Relaxed structures from a DFT study of SiO adsorbed on Ru(0001)

They can include metastable forms and reference structures, such as a clean host or a free molecule. Learned potentials proposed many of the starting structures, and made any amorphous part.

A slab (ORu64Si), relaxed in rev-vdW-DF2 with the first 32 atoms held:
66
Lattice="10.8425 0 0 -5.4212 9.3898 0 0 0 22.5" pbc="T T F"
Ru 0 1.565 6
Ru 2.711 1.565 6
Ru 5.421 1.565 6
Ru 8.132 1.565 6
Ru -1.355 3.912 6
Ru 1.355 3.912 6
Ru 4.066 3.912 6
Ru 6.777 3.912 6
Ru -2.711 6.26 6
Ru 0 6.26 6
Ru 2.711 6.26 6
Ru 5.421 6.26 6
Ru -4.066 8.607 6
Ru -1.355 8.607 6
Ru 1.355 8.607 6
Ru 4.066 8.607 6
Ru 1.355 0.783 8.138
Ru 4.066 0.783 8.138
Ru 6.777 0.783 8.138
Ru 9.487 0.783 8.138
Ru 0 3.13 8.138
Ru 2.711 3.13 8.138
Ru 5.421 3.13 8.138
Ru 8.132 3.13 8.138
Ru -1.355 5.477 8.138
Ru 1.355 5.477 8.138
Ru 4.066 5.477 8.138
Ru 6.777 5.477 8.138
Ru -2.711 7.825 8.138
Ru 0 7.825 8.138
Ru 2.711 7.825 8.138
Ru 5.421 7.825 8.138
Ru 0.007 1.561 10.267
Ru 2.717 1.555 10.278
Ru 5.428 1.56 10.269
Ru 8.138 1.56 10.269
Ru -1.348 3.91 10.269
Ru 1.366 3.906 10.259
Ru 4.066 3.904 10.259
Ru 6.782 3.909 10.267
Ru -2.703 6.257 10.269
Ru 0.005 6.261 10.257
Ru 2.716 6.257 10.29
Ru 5.428 6.264 10.259
Ru -4.054 8.607 10.278
Ru -1.355 8.607 10.279
Ru 1.357 8.602 10.257
Ru 4.077 8.602 10.259
Ru 1.354 0.783 12.335
Ru 4.074 0.785 12.335
Ru 6.78 0.776 12.33
Ru 9.488 0.778 12.33
Ru 0.004 3.131 12.329
Ru 2.713 3.116 12.334
Ru 5.421 3.135 12.329
Ru 8.131 3.13 12.327
Ru -1.348 5.477 12.33
Ru 6.772 5.475 12.329
Ru -2.708 7.817 12.335
Ru -0.006 7.828 12.334
Ru 5.435 7.83 12.334
Ru 1.306 5.447 12.37
Ru 4.12 5.446 12.368
Ru 2.712 7.883 12.37
Si 2.721 6.255 14.191
O 2.711 6.261 15.73

A slab (ORu64Si), relaxed in rev-vdW-DF2 with the first 32 atoms held:
66
Lattice="10.8425 0 0 -5.4212 9.3898 0 0 0 22.5" pbc="T T F"
Ru 0 1.565 6
Ru 2.711 1.565 6
Ru 5.421 1.565 6
Ru 8.132 1.565 6
Ru -1.355 3.912 6
Ru 1.355 3.912 6
Ru 4.066 3.912 6
Ru 6.777 3.912 6
Ru -2.711 6.26 6
Ru 0 6.26 6
Ru 2.711 6.26 6
Ru 5.421 6.26 6
Ru -4.066 8.607 6
Ru -1.355 8.607 6
Ru 1.355 8.607 6
Ru 4.066 8.607 6
Ru 1.355 0.783 8.138
Ru 4.066 0.783 8.138
Ru 6.777 0.783 8.138
Ru 9.487 0.783 8.138
Ru 0 3.13 8.138
Ru 2.711 3.13 8.138
Ru 5.421 3.13 8.138
Ru 8.132 3.13 8.138
Ru -1.355 5.477 8.138
Ru 1.355 5.477 8.138
Ru 4.066 5.477 8.138
Ru 6.777 5.477 8.138
Ru -2.711 7.825 8.138
Ru 0 7.825 8.138
Ru 2.711 7.825 8.138
Ru 5.421 7.825 8.138
Ru -0.004 1.559 10.249
Ru 4.069 8.613 10.249
Ru 2.716 1.558 10.267
Ru 5.43 1.562 10.278
Ru 8.13 1.566 10.279
Ru -1.344 3.91 10.273
Ru 1.362 3.906 10.267
Ru 4.075 3.907 10.266
Ru 6.783 3.906 10.278
Ru -2.704 6.254 10.275
Ru 0.008 6.255 10.266
Ru 2.72 6.257 10.267
Ru 5.43 6.259 10.267
Ru -4.062 8.605 10.276
Ru -1.347 8.605 10.275
Ru 1.363 8.599 10.272
Ru 4.096 0.797 12.331
Ru 6.779 0.774 12.331
Ru 9.47 0.792 12.328
Ru 0.007 3.122 12.333
Ru 2.715 3.134 12.331
Ru 5.423 3.129 12.336
Ru 8.14 3.133 12.331
Ru -1.34 5.45 12.329
Ru 6.779 5.444 12.331
Ru 1.362 5.473 12.329
Ru 4.065 5.471 12.331
Ru 0.032 7.825 12.329
Ru 2.721 7.822 12.333
Ru 1.366 0.876 12.377
Ru -2.635 7.782 12.359
Ru 5.345 7.769 12.377
Si -4.161 8.662 14.132
O -2.781 7.865 14.467

A slab (ORu64Si), relaxed in rev-vdW-DF2 with the first 32 atoms held:
66
Lattice="10.8425 0 0 -5.4212 9.3898 0 0 0 22.5" pbc="T T F"
Ru 0 1.565 6
Ru 2.711 1.565 6
Ru 5.421 1.565 6
Ru 8.132 1.565 6
Ru -1.355 3.912 6
Ru 1.355 3.912 6
Ru 4.066 3.912 6
Ru 6.777 3.912 6
Ru -2.711 6.26 6
Ru 0 6.26 6
Ru 2.711 6.26 6
Ru 5.421 6.26 6
Ru -4.066 8.607 6
Ru -1.355 8.607 6
Ru 1.355 8.607 6
Ru 4.066 8.607 6
Ru 1.355 0.783 8.138
Ru 4.066 0.783 8.138
Ru 6.777 0.783 8.138
Ru 9.487 0.783 8.138
Ru 0 3.13 8.138
Ru 2.711 3.13 8.138
Ru 5.421 3.13 8.138
Ru 8.132 3.13 8.138
Ru -1.355 5.477 8.138
Ru 1.355 5.477 8.138
Ru 4.066 5.477 8.138
Ru 6.777 5.477 8.138
Ru -2.711 7.825 8.138
Ru 0 7.825 8.138
Ru 2.711 7.825 8.138
Ru 5.421 7.825 8.138
Ru 5.423 1.574 10.239
Ru 2.724 6.248 10.239
Ru 0.021 1.571 10.259
Ru 2.716 1.556 10.279
Ru 8.138 1.556 10.277
Ru -1.352 3.906 10.269
Ru 1.356 3.911 10.276
Ru 4.072 3.908 10.271
Ru 6.785 3.907 10.276
Ru -2.702 6.258 10.271
Ru 0.01 6.256 10.27
Ru 5.426 6.259 10.275
Ru -4.062 8.602 10.27
Ru -1.348 8.606 10.271
Ru 1.357 8.6 10.27
Ru 4.065 8.608 10.275
Ru 1.384 0.783 12.326
Ru 4.073 0.779 12.33
Ru 2.716 3.13 12.328
Ru 5.426 3.134 12.328
Ru 0.017 3.153 12.327
Ru 8.123 3.154 12.339
Ru -1.351 5.474 12.332
Ru 1.357 5.479 12.331
Ru 4.075 5.476 12.327
Ru 6.78 5.479 12.331
Ru -2.709 7.827 12.333
Ru -0.018 7.811 12.335
Ru 5.441 7.801 12.337
Ru 6.717 0.808 12.378
Ru 9.551 0.816 12.354
Ru 2.708 7.755 12.38
Si 2.629 9.341 14.169
O 9.435 0.743 14.475

A slab (ORu64Si), relaxed in rev-vdW-DF2 with the first 32 atoms held:
66
Lattice="10.8425 0 0 -5.4212 9.3898 0 0 0 22.5" pbc="T T F"
Ru 0 1.565 6
Ru 2.711 1.565 6
Ru 5.421 1.565 6
Ru 8.132 1.565 6
Ru -1.355 3.912 6
Ru 1.355 3.912 6
Ru 4.066 3.912 6
Ru 6.777 3.912 6
Ru -2.711 6.26 6
Ru 0 6.26 6
Ru 2.711 6.26 6
Ru 5.421 6.26 6
Ru -4.066 8.607 6
Ru -1.355 8.607 6
Ru 1.355 8.607 6
Ru 4.066 8.607 6
Ru 1.355 0.783 8.138
Ru 4.066 0.783 8.138
Ru 6.777 0.783 8.138
Ru 9.487 0.783 8.138
Ru 0 3.13 8.138
Ru 2.711 3.13 8.138
Ru 5.421 3.13 8.138
Ru 8.132 3.13 8.138
Ru -1.355 5.477 8.138
Ru 1.355 5.477 8.138
Ru 4.066 5.477 8.138
Ru 6.777 5.477 8.138
Ru -2.711 7.825 8.138
Ru 0 7.825 8.138
Ru 2.711 7.825 8.138
Ru 5.421 7.825 8.138
Ru 4.071 3.901 10.246
Ru -4.054 8.609 10.247
Ru 1.355 8.608 10.244
Ru 0.007 1.561 10.269
Ru 2.718 1.56 10.273
Ru 5.427 1.56 10.277
Ru 8.137 1.562 10.269
Ru -1.35 3.909 10.27
Ru 1.362 3.908 10.269
Ru 6.783 3.906 10.269
Ru -2.702 6.258 10.269
Ru 0.005 6.257 10.269
Ru 2.718 6.257 10.272
Ru 5.424 6.258 10.27
Ru -1.348 8.605 10.277
Ru 4.072 8.602 10.271
Ru 1.355 0.785 12.33
Ru 4.069 0.781 12.333
Ru 6.786 0.785 12.33
Ru 9.489 0.786 12.336
Ru 0.002 3.129 12.328
Ru 2.709 3.129 12.33
Ru 5.429 3.134 12.329
Ru 8.131 3.129 12.33
Ru -1.355 5.479 12.33
Ru 1.353 5.474 12.336
Ru 6.784 5.473 12.335
Ru -2.71 7.817 12.329
Ru 0.003 7.816 12.329
Ru 4.07 5.435 12.367
Ru 2.678 7.844 12.366
Ru 5.46 7.842 12.366
Si 4.068 7.041 14.221
O 4.073 7.044 15.76
